Relaxed structures from a DFT study of these cases:
- the sublimation In2(C7H10F6NO2)2(Me)4(s) → In2(C7H10F6NO2)2(Me)4(g) (C7H10F6NO2 has SMILES COCCNCC([O-])(C(F)(F)F)C(F)(F)F); molecular crystal, 2 formula units per primitive cell
- the sublimation 1/2 In2(C7H10F6NO2)2(Me)4(s) → InC9F6H16NO2(g) (C7H10F6NO2 has SMILES COCCNCC([O-])(C(F)(F)F)C(F)(F)F); molecular crystal, 2 formula units per primitive cell
- gaseous In2(C7H10F6NO2)2(Me)4 in the saturated vapor over solid In2(C7H10F6NO2)2(Me)4 (C7H10F6NO2 has SMILES COCCNCC([O-])(C(F)(F)F)C(F)(F)F); molecular crystal, 2 formula units per primitive cell
- gaseous InC9F6H16NO2 in the saturated vapor over solid In2(C7H10F6NO2)2(Me)4 (C7H10F6NO2 has SMILES COCCNCC([O-])(C(F)(F)F)C(F)(F)F); molecular crystal, 2 formula units per primitive cell
- gaseous In2(C7H10F6NO2)2(Me)4 (C7H10F6NO2 has SMILES COCCNCC([O-])(C(F)(F)F)C(F)(F)F); 2 formula units per primitive cell
- gaseous InC9F6H16NO2, the monomer of In2(C7H10F6NO2)2(Me)4 (C7H10F6NO2 has SMILES COCCNCC([O-])(C(F)(F)F)C(F)(F)F); 2 formula units per primitive cell

They can include metastable forms, forms that only their symmetry keeps from distorting, and reference structures, such as a clean host or a free molecule. Many lattices were held, and may come from another functional.

The crystal (InC9F6H16NO2), relaxed in rev-vdW-DF2 with the lattice free:
{"group": "P2_1/c", "cell": {"a": 8.972, "b": 11.953, "c": 13.05, "beta": 103.31}, "sites": [["C", "4e", 0.1272, 0.5387, 0.8809], ["C", "4e", 0.1345, 0.1351, 0.8825], ["C", "4e", 0.2474, 0.6555, 0.3554], ["C", "4e", 0.2486, 0.218, 0.0626], ["C", "4e", 0.267, 0.5902, 0.0516], ["C", "4e", 0.2862, 0.1734, 0.9587], ["C", "4e", 0.3469, 0.2279, 0.4019], ["C", "4e", 0.3575, 0.5938, 0.6784], ["C", "4e", 0.4284, 0.6196, 0.1096], ["F", "4e", 0.0285, 0.2194, 0.8592], ["F", "4e", 0.0658, 0.0485, 0.9209], ["F", "4e", 0.162, 0.1865, 0.5491], ["F", "4e", 0.1632, 0.1006, 0.7892], ["F", "4e", 0.1737, 0.1425, 0.1105], ["F", "4e", 0.3824, 0.244, 0.1336], ["H", "4e", 0.0515, 0.0197, 0.4108], ["H", "4e", 0.0727, 0.6219, 0.8694], ["H", "4e", 0.1222, 0.6533, 0.3446], ["H", "4e", 0.1444, 0.5079, 0.8051], ["H", "4e", 0.1928, 0.6657, 0.0403], ["H", "4e", 0.2169, 0.5284, 0.0974], ["H", "4e", 0.2668, 0.6449, 0.6989], ["H", "4e", 0.2706, 0.1548, 0.3965], ["H", "4e", 0.2809, 0.5936, 0.3026], ["H", "4e", 0.2827, 0.7395, 0.3362], ["H", "4e", 0.3377, 0.5055, 0.6936], ["H", "4e", 0.3457, 0.2438, 0.8215], ["H", "4e", 0.4261, 0.6577, 0.1861], ["H", "4e", 0.4691, 0.6194, 0.7275], ["H", "4e", 0.488, 0.6652, 0.9745], ["H", "4e", 0.4995, 0.543, 0.1248], ["In", "4e", 0.3636, 0.6141, 0.5149], ["N", "4e", 0.4945, 0.7006, 0.0471], ["O", "4e", 0.2747, 0.5454, 0.9514], ["O", "4e", 0.3873, 0.0853, 0.9813]]}

A free molecule (18 C, 12 F, 32 H, 2 In, 2 N and 4 O atoms), relaxed in rev-vdW-DF2:
70
pbc="F F F"
H -5.173 0.208 4.785
H -3.552 0.964 4.969
H -5.04 1.958 5.175
H 5.173 -0.208 -4.785
H 3.552 -0.964 -4.969
H 5.04 -1.958 -5.175
H -2.833 2.454 3.24
H -4.331 3.442 3.285
H 2.833 -2.454 -3.24
H 4.331 -3.442 -3.285
H -3.276 3.492 1.02
H -4.902 2.752 0.972
H 3.276 -3.492 -1.02
H 4.902 -2.752 -0.972
H -4.314 1.361 -1.089
H -2.775 2.27 -1.048
H 4.314 -1.361 1.089
H 2.775 -2.27 1.048
H -1.065 3.61 0.578
H 0.308 3.471 1.714
H 0.491 2.927 0.024
H -1.014 -1.469 2.516
H -0.864 -0.26 3.822
H -2.439 -0.499 2.999
H 1.065 -3.61 -0.578
H -0.308 -3.471 -1.714
H -0.491 -2.927 -0.024
H 1.014 1.469 -2.516
H 0.864 0.26 -3.822
H 2.439 0.499 -2.999
H -3.754 0.596 1.176
H 3.754 -0.596 -1.176
F -1.741 1.509 -3.048
F -3.585 0.366 -3.376
F -1.643 -0.657 -3.352
F -3.253 -1.438 0.42
F -4.61 -1.068 -1.261
F -2.789 -2.254 -1.556
F 1.741 -1.509 3.048
F 3.585 -0.366 3.376
F 1.643 0.657 3.352
F 3.253 1.438 -0.42
F 4.61 1.068 1.261
F 2.789 2.254 1.556
O -4.612 1.371 3.211
O 4.612 -1.371 -3.211
O -1.224 0.063 -0.659
O 1.224 -0.063 0.659
C -4.588 1.119 4.612
C 4.588 -1.119 -4.612
C -2.366 0.334 -2.759
C -3.289 -1.166 -0.921
C 2.366 -0.334 2.759
C 3.289 1.166 0.921
C -3.87 2.532 2.851
C 3.87 -2.532 -2.851
C -2.481 0.147 -1.215
C 2.481 -0.147 1.215
C -3.864 2.616 1.338
C 3.864 -2.616 -1.338
C -3.286 1.366 -0.681
C 3.286 -1.366 0.681
C -0.206 2.99 0.872
C -1.35 -0.482 2.863
C 0.206 -2.99 -0.872
C 1.35 0.482 -2.863
N -3.256 1.401 0.78
N 3.256 -1.401 -0.78
In -0.825 0.975 1.356
In 0.825 -0.975 -1.356

A free molecule (18 C, 12 F, 32 H, 2 In, 2 N and 4 O atoms), relaxed in rev-vdW-DF2:
70
pbc="F F F"
H 4.196 4.712 3.475
H 2.402 4.598 3.523
H 3.358 4.42 5.039
H -4.844 -4.606 -1.347
H -3.121 -4.873 -1.782
H -4.407 -5.078 -3.026
H 1.449 2.431 3.904
H 2.438 2.12 5.37
H -2.069 -3.212 -3.168
H -3.354 -3.302 -4.419
H 1.816 -0.013 4.235
H 3.587 0.235 4.246
H -2.274 -1.052 -4.402
H -4.008 -0.954 -3.981
H 3.975 -1.108 2.069
H 2.27 -1.522 2.397
H -3.701 1.163 -2.636
H -2.029 1.095 -3.251
H -1.667 -0.385 2.184
H -0.178 -0.866 3.042
H -1.079 0.594 3.556
H 1.265 3.173 -0.327
H 0.496 3.896 1.113
H 2.156 3.228 1.224
H -0.021 -0.612 -4.188
H 1.508 -1.267 -3.536
H 1.041 0.42 -3.183
H -0.826 -2.512 0.819
H -0.598 -3.728 -0.467
H -2.159 -2.855 -0.328
H 3.279 1.215 2.002
H -3.272 -1.032 -1.636
F 1.895 -3.194 0.824
F 3.975 -2.948 0.176
F 2.335 -2.734 -1.268
F 3.493 1.191 -0.277
F 4.953 -0.435 -0.123
F 3.552 -0.37 -1.811
F -0.663 2.928 -2.248
F -2.782 3.494 -2.222
F -1.577 3.687 -0.404
F -3.667 0.121 0.203
F -4.368 2.112 -0.403
F -2.841 1.91 1.159
O 3.487 2.816 3.7
O -4.021 -3.104 -2.448
O 1.342 -0.478 0.046
O -1.023 0.773 -0.62
C 3.345 4.211 3.953
C -4.096 -4.493 -2.141
C 2.711 -2.462 0.013
C 3.663 -0.152 -0.478
C -1.791 2.898 -1.487
C -3.257 1.41 -0.033
C 2.428 2.049 4.264
C -3.065 -2.82 -3.464
C 2.6 -0.943 0.356
C -2.134 1.418 -1.114
C 2.63 0.611 3.832
C -3.019 -1.315 -3.633
C 2.928 -0.814 1.872
C -2.686 0.777 -2.425
C -0.769 -0.007 2.69
C 1.166 3.101 0.763
C 0.662 -0.602 -3.326
C -1.068 -2.765 -0.221
N 2.611 0.525 2.364
N -2.639 -0.681 -2.363
In 0.402 1.144 1.275
In -0.338 -1.18 -1.5

A free molecule (9 C, 6 F, 16 H, 1 In, 1 N and 2 O atoms), relaxed in rev-vdW-DF2:
35
pbc="F F F"
H 2.002 1.63 -3.797
H 1.269 2.824 -2.67
H 3.059 2.648 -2.759
H 1.355 2.323 -0.33
H 3.122 2.012 -0.319
H 1.919 0.693 1.463
H 2.751 -0.361 0.28
H 1.076 -2.322 0.517
H 0.584 -1.312 1.908
H -0.488 1.122 3.105
H -0.099 2.708 2.358
H -1.764 2.346 2.878
H -2.935 1.134 -1.668
H -2.143 2.735 -1.527
H -1.246 1.338 -2.202
H 0.613 -0.454 -0.909
F -1.204 -2.41 3.068
F -0.47 -4.052 1.812
F -2.603 -3.524 1.804
F -1.008 -1.721 -1.671
F -0.501 -3.711 -0.894
F -2.585 -3.024 -0.887
O 2.042 1.064 -1.842
O -1.994 -0.935 0.869
C 2.098 2.106 -2.813
C -1.355 -3.004 1.849
C -1.313 -2.631 -0.676
C 2.133 1.548 -0.508
C -1.102 -1.957 0.719
C 1.924 0.361 0.412
C 0.393 -1.519 0.843
C -0.855 1.914 2.438
C -1.99 1.651 -1.456
N 0.627 -0.268 0.101
In -1.31 1.048 0.506

A free molecule (9 C, 6 F, 16 H, 1 In, 1 N and 2 O atoms), relaxed in rev-vdW-DF2:
35
pbc="F F F"
H 3.013 1.557 2.512
H 2.568 3.272 2.212
H 1.454 2.197 3.135
H 0.814 3.66 0.485
H -0.274 2.659 1.497
H 0.672 1.937 -1.345
H -0.905 2.681 -0.963
H -2.002 0.46 -1.923
H -0.312 -0.019 -2.243
H 2.806 -1.886 -1.118
H 2.268 -0.29 -1.696
H 3.499 -0.394 -0.403
H -0.2 -0.232 3.012
H 0.124 -1.984 2.958
H 1.441 -0.844 3.375
H -1.368 0.71 0.399
F -0.06 -2.378 -2.915
F -2.08 -1.742 -3.487
F -1.788 -3.604 -2.353
F -2.974 -0.742 0.517
F -3.842 -1.235 -1.442
F -3.189 -2.836 -0.093
O 1.587 1.815 1.079
O -0.561 -2.081 -0.238
C 2.182 2.242 2.305
C -1.352 -2.328 -2.479
C -2.869 -1.613 -0.556
C 0.482 2.623 0.683
C -1.421 -1.534 -1.136
C -0.111 2.016 -0.573
C -1.116 -0.037 -1.491
C 2.589 -0.855 -0.809
C 0.55 -0.994 2.751
N -0.614 0.662 -0.297
In 0.989 -0.863 0.641
